Relaxed structures: amorphous Si67B33 oxynitride with 38% N

A learned potential made each cell by melting and quenching, and DFT then relaxed it at 0 K.

A cell of the glass, with its volume free (B13N23O37Si26), relaxed in r2SCAN+rVV10:
99
Lattice="10.6524 0 0 0 10.6524 0 0 0 10.6524" pbc="T T T"
B 4.114 10.453 0.073
Si 5.014 4.833 0.201
Si 8.369 0.574 0.312
O 8.804 2.099 0.336
O 6.477 5.437 0.552
O 6.858 0.378 0.77
O 9.637 4.407 0.977
O 1.411 2.234 1.184
B 9.946 9.277 1.295
O 4 5.25 1.442
Si 2.523 6.007 1.401
O 4.525 10.238 1.356
N 1.43 4.685 1.465
O 9.184 10.368 1.47
B 0.02 4.934 1.675
B 7.075 5.827 1.716
O 8.096 6.766 1.685
B 1.859 3.36 1.892
Si 5.993 10.559 2.041
N 10.351 8.357 2.3
N 2.184 7.375 2.404
B 1.131 8.377 2.547
O 10.364 5.764 2.691
Si 9.356 7.007 2.699
O 6.445 9.154 2.746
O 6.622 5.256 2.875
O 2.633 3.247 3.01
B 2.96 8.477 2.976
N 1.961 9.565 2.991
N 6.029 0.983 3.331
O 4.146 8.402 3.535
Si 5.618 8.707 4.097
O 4.39 4.949 4.24
O 8.889 7.114 4.21
B 6.979 1.639 4.324
Si 5.886 5.567 4.293
O 0.323 0.783 4.397
Si 2.953 4.159 4.352
Si 1.611 10.421 4.456
N 8.332 1.411 4.565
B 5.557 0.646 4.686
N 6.19 7.253 4.657
O 1.751 5.165 4.773
Si 9.612 0.801 5.265
N 5.881 1.929 5.314
Si 7.743 6.795 5.269
O 0.949 9.168 5.264
N 5.588 9.962 5.302
O 2.759 0.533 5.382
O 3.042 3.097 5.534
N 7.095 5.191 5.533
O 2.997 7.599 6.056
Si 1.049 5.321 6.298
Si 1.483 8.192 6.403
Si 2.837 1.843 6.486
O 0.533 6.899 6.469
O 8.351 7.575 6.541
N 10.553 4.233 6.689
N 9.766 0.071 6.877
O 4.869 5.627 6.857
Si 5.904 2.092 6.988
Si 6.384 5.079 7.096
Si 3.525 6.46 7.14
Si 5.749 9.919 7.054
N 1.262 1.744 7.249
O 2.384 5.321 7.291
N 6.725 0.63 7.522
N 4.258 2.071 7.59
Si 0.718 0.196 7.731
Si 10.6 2.992 7.723
N 6.65 3.482 7.667
O 4.243 9.948 7.669
O 6.406 8.637 7.792
N 1.596 9.35 7.757
Si 8.418 0.671 7.883
N 8.909 2.3 7.884
Si 7.601 7.572 7.961
O 7.029 6.098 8.198
B 7.956 3.328 8.293
N 3.505 7.475 8.514
Si 3.157 9.122 8.538
O 8.679 7.995 9.101
Si 4.223 2.267 9.331
O 8.287 4.122 9.364
N 8.638 10.474 9.42
N 0.174 3.206 9.472
N 0.909 0.554 9.586
O 4.388 5.645 9.615
B 3.43 6.617 9.64
B 9.165 9.139 9.594
O 2.714 2.67 9.654
O 4.576 0.856 10.019
O 3.231 9.574 10.117
B 0.512 10.067 10.136
Si 1.298 2.195 10.192
O 5.109 3.32 10.251
Si 9.4 3.474 10.347
N 10.399 9.028 10.512
O 2.458 6.706 10.575

A cell of the glass, with its volume free (B13N23O39Si27), relaxed in r2SCAN+rVV10:
102
Lattice="10.7694 0 0 0 10.7694 0 0 0 10.7694" pbc="T T T"
O 8.541 7.238 0.198
Si 8.796 0.925 0.28
Si 9.088 8.724 0.526
O 10.651 8.357 0.619
B 1.844 6.035 0.699
B 4.834 9.7 0.674
O 7.281 1.153 0.794
Si 3.739 1.402 0.819
B 6.469 2.334 0.862
N 1.596 4.565 1.018
Si 0.857 0.659 1.087
O 10.07 1.041 1.346
O 7.213 3.419 1.325
O 5.909 9.193 1.386
N 3.887 10.556 1.396
N 4.978 2.375 1.455
O 2.069 1.865 1.552
N 2.164 7.14 1.577
O 9.383 4.25 1.743
Si 0.931 8.442 1.808
O 1.235 10.066 1.826
O 8.519 9.103 1.996
B 8.217 3.709 2.169
Si 1.723 3.484 2.353
Si 7.048 9.479 2.52
B 3.83 9.98 2.726
B 10.19 4.63 2.82
O 7.055 0.239 3.044
Si 4.779 3.147 2.974
O 10.027 5.924 3.219
N 3.143 3.558 3.308
O 5.657 4.52 3.339
Si 2.38 7.352 3.337
N 0.371 3.653 3.367
N 0.686 7.922 3.433
N 3.21 8.88 3.377
O 8.113 3.543 3.545
O 4.596 10.588 3.791
O 6.768 8.651 3.887
B 10.697 6.844 3.997
Si 6.017 0.635 4.207
N 5.705 2.262 4.179
Si 6.697 3.675 4.314
N 2.627 6.159 4.541
Si 2.948 4.436 4.789
Si 3.619 9.565 4.961
Si 0.363 3.082 5.14
N 0.768 1.52 5.214
B 6.788 9.077 5.198
O 0.036 6.608 5.364
O 4.343 8.246 5.537
N 6.493 10.471 5.586
O 4.207 3.998 5.713
N 1.528 4.252 5.757
O 9.684 3.529 5.891
N 6.941 4.141 5.928
Si 1.422 5.956 5.877
N 3.057 10.674 5.929
Si 1.52 0.445 6.214
N 6.871 8.052 6.2
O 0.645 9.765 6.369
O 7.84 1.688 6.563
Si 8.29 3.264 6.649
Si 5.4 4.493 6.669
Si 5.285 7.642 6.664
O 5.136 6.059 6.835
O 9.159 8.287 6.809
Si 6.812 0.534 7.061
B 7.908 7.87 7.15
O 1.908 6.517 7.32
Si 10.415 9.121 7.409
O 1.687 1.085 7.776
O 5.463 1.153 7.77
N 5.372 3.782 8.229
N 5.039 8.349 8.18
O 9.765 10.392 8.181
N 8.287 3.639 8.328
O 7.421 10.447 8.305
N 7.442 7.374 8.445
O 0.283 8.12 8.529
Si 1.622 7.251 8.76
Si 5.008 2.199 8.909
B 6.112 7.805 8.923
B 8.64 10.295 8.907
B 4.053 8.737 9.143
Si 2.02 1.618 9.202
Si 6.825 3.906 9.15
O 2.765 8.33 9.175
O 1.692 3.21 9.323
B 9.302 3.282 9.346
N 3.675 1.623 9.85
O 10.207 4.212 9.751
O 9.183 2.038 9.916
N 1.527 6.07 10.007
Si 7.443 6.656 9.997
O 6.231 2.587 10.053
Si 1.013 4.425 10.137
O 4.587 9.516 10.144
O 7.181 5.087 10.159
O 5.969 7.339 10.223
O 1.197 0.699 10.285
N 8.754 10.107 10.355

A cell of the glass, with its volume free (B13N23O37Si26), relaxed in r2SCAN+rVV10:
99
Lattice="10.5689 0 0 0 10.5689 0 0 0 10.5689" pbc="T T T"
O 6.902 9.522 0.052
O 3.256 3.877 0.616
B 3.191 6.628 0.636
N 1.077 0.007 0.657
N 8.326 4.853 0.808
O 2.05 7.365 0.789
Si 2.398 2.569 0.996
Si 10.27 9.586 0.951
B 8.447 3.398 1.089
N 8.961 0.366 1.236
Si 4.621 4.552 1.195
Si 2.72 10.292 1.228
Si 7.294 10.213 1.434
N 3.436 1.278 1.592
O 6.131 0.705 1.759
N 3.96 6.071 1.781
O 5.317 3.268 1.894
B 8.614 5.624 2
B 1.616 7.997 1.986
O 0.229 8.522 2.043
O 1.335 2.983 2.122
Si 4.97 1.723 2.284
O 9.828 6.135 2.339
N 8.499 2.939 2.382
N 2.608 9.168 2.486
O 7.573 9.062 2.574
O 7.511 5.923 2.757
Si 8.976 1.462 2.856
N 1.765 7.002 3.247
Si 3.397 6.211 3.376
Si 0.817 3.021 3.655
Si 0.227 6.247 3.65
N 10.418 1.565 3.77
O 7.978 0.561 3.861
O 5.026 1.71 3.924
O 3.643 4.717 3.926
Si 2.565 8.45 4.01
N 0.392 4.643 4.106
Si 7.398 9.629 4.118
O 6.262 3.99 4.182
Si 7.098 5.333 4.182
O 5.822 9.32 4.414
N 3.904 7.498 4.458
O 6.242 6.542 4.776
Si 5.685 2.739 5.002
B 10.322 0.989 5.094
N 1.797 3.003 5.071
O 8.389 5.038 5.095
N 10.306 7.121 5.128
Si 5.417 7.874 5.115
Si 3.124 4.013 5.328
O 1.784 8.946 5.312
O 10.221 10.211 5.308
B 1.029 4.372 5.443
O 8.081 8.878 5.405
Si 0.222 8.751 5.783
O 6.909 2.099 5.869
O 2.157 5.207 5.939
Si 9.372 5.93 6
O 10.22 1.877 6.146
N 4.494 3.352 6.096
N 10.435 4.433 6.579
B 9.721 3.012 6.662
O 5.932 8.081 6.683
Si 7.568 8.202 6.835
O 8.392 6.779 6.988
B 7.249 2.53 7.135
N 8.582 2.889 7.507
N 0.161 8.754 7.516
Si 4.801 3.44 7.778
O 6.235 2.726 8.046
Si 0.701 4.889 8.093
O 0.849 6.482 8.109
B 1.141 7.818 8.147
O 4.672 5.022 8.195
N 8.022 9.119 8.194
O 2.045 4.036 8.271
Si 9.661 9.569 8.614
O 3.775 2.573 8.714
O 2.293 8.246 8.728
O 1.953 10.566 8.681
O 7.672 4.791 8.886
B 2.509 2.987 9.004
Si 8.777 3.625 9.044
O 10.23 4.342 9.188
N 9.903 0.655 9.254
B 2.59 9.478 9.258
B 4.594 5.502 9.477
Si 1.001 0.828 9.714
Si 7.866 8.498 9.809
O 3.552 6.279 9.906
N 1.7 2.319 10.016
O 7.264 7.055 10.066
N 9.543 8.765 10.178
Si 7.192 5.452 10.268
B 9.103 1.227 10.422
N 8.621 2.548 10.403
O 3.358 9.632 10.397
N 5.568 5.037 10.459

A cell of the glass, with its volume free (B13N23O39Si27), relaxed in r2SCAN+rVV10:
102
Lattice="10.8184 0 0 0 10.8184 0 0 0 10.8184" pbc="T T T"
Si 0.204 1.349 0.121
Si 8.039 1.44 0.082
N 4.141 6.93 0.068
Si 0.056 4.395 0.789
B 7.451 8.135 0.845
N 8.573 7.547 0.956
N 6.203 8.709 0.958
B 6.158 10.196 0.978
N 9.372 5.157 1.085
O 0.067 2.726 1.228
B 8.087 4.649 1.192
Si 4.895 7.596 1.449
N 0.718 0.473 1.493
O 8.362 1.825 1.598
N 6.899 4.313 1.573
B 9.389 6.65 1.615
O 1.101 4.993 1.883
O 5.314 10.752 1.888
B 0.919 10.059 2.058
O 5.534 6.431 2.4
O 3.997 8.555 2.43
Si 0.438 1.758 2.623
N 10.206 6.864 2.763
N 1.126 9.05 2.793
Si 6.306 5.086 2.905
Si 4.726 9.834 3.132
O 7.709 0.041 3.225
Si 8.41 1.512 3.167
Si 0.425 5.592 3.28
O 1.678 2.321 3.428
O 10.008 1.386 3.523
O 7.888 5.555 3.636
O 10.363 4.282 3.828
Si 0.264 8.002 3.753
N 7.924 2.869 4.049
O 3.78 10.803 4.034
O 5.693 1.797 4.094
N 6.005 9.314 4.177
N 5.677 4.271 4.269
B 7.082 10.306 4.309
Si 8.827 4.226 4.38
N 1.148 6.648 4.437
B 6.45 2.923 4.634
O 3.105 5.412 4.69
B 1.97 2.269 4.791
Si 4.444 1.208 4.918
B 8.078 6.242 4.893
O 10.319 8.844 4.909
O 7.712 7.506 5.018
O 3.27 2.317 5.134
O 5.223 6.707 5.163
Si 4.617 5.132 5.31
B 2.316 6.392 5.269
Si 6.154 7.999 5.284
O 7.481 10.751 5.51
O 0.985 2.14 5.699
N 8.688 5.279 5.744
O 6.694 2.813 6.049
Si 10.303 9.401 6.435
N 9.968 0.335 6.452
N 4.988 0.804 6.477
N 2.732 6.97 6.59
N 4.233 4.779 6.948
O 6.235 8.393 6.855
Si 8.352 10.771 6.862
Si 0.217 1.507 6.982
Si 6.176 1.833 7.2
O 0.752 8.781 7.199
N 8.816 9.152 7.201
O 3.139 9.8 7.179
B 3.679 6.099 7.352
Si 8.845 5.356 7.459
Si 2.301 8.431 7.503
Si 4.006 0.255 7.737
O 10.434 5.342 7.835
Si 7.576 8.193 7.783
O 10.522 2.786 7.858
O 1.11 0.645 8.04
N 7.321 0.698 7.997
O 2.055 3.98 8.03
O 8.104 6.697 7.967
O 8.046 4.153 8.142
N 3.235 1.714 8.318
Si 3.802 3.462 8.262
N 5.568 2.853 8.41
Si 0.524 4.111 8.42
N 4.16 6.576 8.603
B 1.963 1.39 8.815
O 4.961 10.487 8.941
Si 6.817 3.742 9.131
O 2.518 8.239 9.161
O 7.103 8.926 9.15
Si 6.565 10.471 9.186
B 3.542 7.419 9.575
O 3.841 4.21 9.781
O 6.272 5.134 9.812
Si 4.709 5.576 9.876
O 1.473 1.727 10.064
O 0.395 4.285 10.064
O 7.64 2.814 10.191
O 9.58 1.043 10.324
N 6.922 0.155 10.797
